Relaxed surfaces of MnNi3Al4 (Cmmm)

Miller indices refer to the conventional cell with roughly a = 5.9 Å, b = 11.8 Å, c = 2.9 Å. A slab's termination, or an adsorbate's site, needn't be the most stable one. Unless it was free, the lattice is the bulk crystal's, which may come from another functional.

A (110) slab (48 Al, 12 Mn and 36 Ni atoms), relaxed in r2SCAN with the first 40 atoms held:
96
Lattice="6.4499 0 0 0 11.2232 0 0 0 29.8144" pbc="T T F"
Al 5.549 1.403 11.804
Al 5.555 4.209 11.811
Al 5.549 7.014 11.804
Al 5.555 9.82 11.811
Mn 3.478 0.025 12.572
Mn 3.478 2.781 12.572
Mn 3.478 5.636 12.572
Mn 3.478 8.393 12.572
Al 1.408 1.403 13.34
Al 1.401 4.209 13.332
Al 1.408 7.014 13.34
Al 1.401 9.82 13.332
Ni 5.843 0.003 13.865
Ni 5.843 2.802 13.865
Ni 5.843 5.615 13.865
Ni 5.843 8.414 13.865
Al 3.948 1.403 14.729
Al 3.958 4.209 14.731
Al 3.948 7.014 14.729
Al 3.958 9.82 14.731
Ni 1.993 2.817 15.287
Ni 1.993 5.6 15.287
Ni 1.993 8.429 15.287
Ni 1.993 11.212 15.287
Al 0.037 1.403 15.846
Al 0.027 4.209 15.844
Al 0.037 7.014 15.846
Al 0.027 9.82 15.844
Ni 4.592 0.003 16.71
Ni 4.592 2.802 16.71
Ni 4.592 5.615 16.71
Ni 4.592 8.414 16.71
Al 2.577 1.403 17.235
Al 2.584 4.209 17.243
Al 2.577 7.014 17.235
Al 2.584 9.82 17.243
Mn 0.507 0.025 18.003
Mn 0.507 2.781 18.003
Mn 0.507 5.636 18.003
Mn 0.507 8.393 18.003
Mn 0.03 2.822 7.104
Mn 0.03 5.596 7.104
Mn 0.03 8.433 7.104
Mn 0.03 11.207 7.104
Al 4.282 1.403 7.846
Al 4.257 4.209 7.847
Al 4.282 7.014 7.846
Al 4.257 9.82 7.847
Ni 2.317 0.002 8.509
Ni 2.317 2.803 8.509
Ni 2.317 5.614 8.509
Ni 2.317 8.415 8.509
Al 0.435 1.403 9.32
Al 0.443 4.209 9.343
Al 0.435 7.014 9.32
Al 0.443 9.82 9.343
Ni 4.931 2.81 9.877
Ni 4.931 5.607 9.877
Ni 4.931 8.422 9.877
Ni 4.931 11.219 9.877
Al 2.986 1.403 10.402
Al 2.98 4.209 10.399
Al 2.986 7.014 10.402
Al 2.98 9.82 10.399
Ni 1.123 0.007 11.296
Ni 1.123 2.799 11.296
Ni 1.123 5.619 11.296
Ni 1.123 8.41 11.296
Al 4.871 1.403 18.799
Al 4.867 4.209 18.795
Al 4.871 7.014 18.799
Al 4.867 9.82 18.795
Ni 2.875 0.004 19.303
Ni 2.875 2.802 19.303
Ni 2.875 5.615 19.303
Ni 2.875 8.414 19.303
Al 0.941 1.403 20.123
Al 0.947 4.209 20.121
Al 0.941 7.014 20.123
Al 0.947 9.82 20.121
Ni 5.371 2.808 20.782
Ni 5.371 5.609 20.782
Ni 5.371 8.42 20.782
Ni 5.371 11.22 20.782
Al 3.467 1.403 21.401
Al 3.464 4.209 21.402
Al 3.467 7.014 21.401
Al 3.464 9.82 21.402
Ni 1.568 0 21.962
Ni 1.568 2.806 21.962
Ni 1.568 5.612 21.962
Ni 1.568 8.417 21.962
Al 6.198 1.403 22.625
Al 6.207 4.209 22.633
Al 6.198 7.014 22.625
Al 6.207 9.82 22.633
